Relaxed surfaces of VTi3C4 (R-3m)

Miller indices refer to the conventional cell with roughly a = 3.0 Å, c = 29.6 Å. A slab's termination, or an adsorbate's site, needn't be the most stable one. Unless it was free, the lattice is the bulk crystal's, which may come from another functional.

A (01-18) slab (16 C, 12 Ti and 4 V atoms), relaxed in RPBE:
32
Lattice="3.048 0 0 0 12.1973 0 0 0 21.242" pbc="T T F"
C 0 3.086 7.305
C 0 12.175 7.303
Ti 1.524 1.537 7.414
C 0 6.167 7.398
C 0 9.058 7.373
Ti 1.524 10.629 7.441
Ti 1.524 4.625 7.471
V 1.524 7.607 7.602
Ti 0 0.004 9.532
C 1.524 1.544 9.503
Ti 0 3.089 9.541
C 1.524 7.582 9.542
C 1.524 10.659 9.532
C 1.524 4.629 9.552
V 0 6.077 9.608
Ti 0 9.137 9.594
Ti 1.524 1.547 11.648
V 1.524 4.608 11.634
C 0 0.025 11.71
C 0 3.102 11.7
C 0 6.055 11.69
Ti 1.524 7.595 11.701
C 0 9.141 11.739
Ti 1.524 10.68 11.71
V 0 3.077 13.64
Ti 0 0.055 13.801
C 1.524 4.518 13.845
Ti 0 6.059 13.771
Ti 0 9.147 13.828
C 1.524 1.626 13.869
C 1.524 7.598 13.937
C 1.524 10.707 13.939

A (01-18) slab with CO added as an adsorbate (33 C, 1 O, 24 Ti and 8 V atoms), relaxed in RPBE with the first 32 atoms held:
66
Lattice="6.096 0 0 0 12.1973 0 0 0 21.242" pbc="T T F"
C 0 3.086 6.055
C 3.048 3.086 6.055
C 0 6.167 6.148
C 3.048 6.167 6.148
C 0 9.058 6.123
C 3.048 9.058 6.123
C 0 12.175 6.053
C 3.048 12.175 6.053
Ti 1.524 1.537 6.164
Ti 4.572 1.537 6.164
Ti 1.524 4.625 6.221
Ti 4.572 4.625 6.221
Ti 1.524 10.629 6.191
Ti 4.572 10.629 6.191
V 1.524 7.607 6.352
V 4.572 7.607 6.352
Ti 0 0.004 8.282
Ti 3.048 0.004 8.282
C 1.524 1.544 8.253
C 4.572 1.544 8.253
Ti 0 3.089 8.291
Ti 3.048 3.089 8.291
C 1.524 4.629 8.302
C 4.572 4.629 8.302
C 1.524 7.582 8.292
C 4.572 7.582 8.292
Ti 0 9.137 8.344
Ti 3.048 9.137 8.344
C 1.524 10.659 8.282
C 4.572 10.659 8.282
V 0 6.077 8.358
V 3.048 6.077 8.358
Ti 1.524 1.549 10.398
Ti 4.572 1.565 10.385
C 0.001 3.104 10.446
C 3.047 3.104 10.446
V 1.524 4.606 10.381
V 4.572 4.606 10.375
C 0 6.049 10.436
C 3.048 6.049 10.436
Ti 4.572 7.573 10.429
Ti 1.524 10.677 10.414
C 0.008 0.021 10.48
C 3.04 0.021 10.48
Ti 1.524 7.586 10.451
C 0.008 9.142 10.507
C 3.04 9.142 10.507
Ti 4.572 10.68 10.475
V 0.009 3.096 12.382
V 3.039 3.096 12.382
Ti 3.105 0.134 12.544
Ti 6.04 0.134 12.544
Ti 0.004 6.033 12.513
Ti 3.044 6.033 12.513
C 1.524 1.649 12.615
C 4.572 1.623 12.619
C 1.524 4.516 12.583
C 4.572 4.511 12.607
Ti 3.1 9.062 12.568
Ti 6.045 9.062 12.568
C 1.524 7.567 12.677
C 4.572 7.592 12.686
C 4.572 10.706 12.67
C 1.525 10.706 12.986
C 1.522 10.709 14.312
O 1.521 10.709 15.5
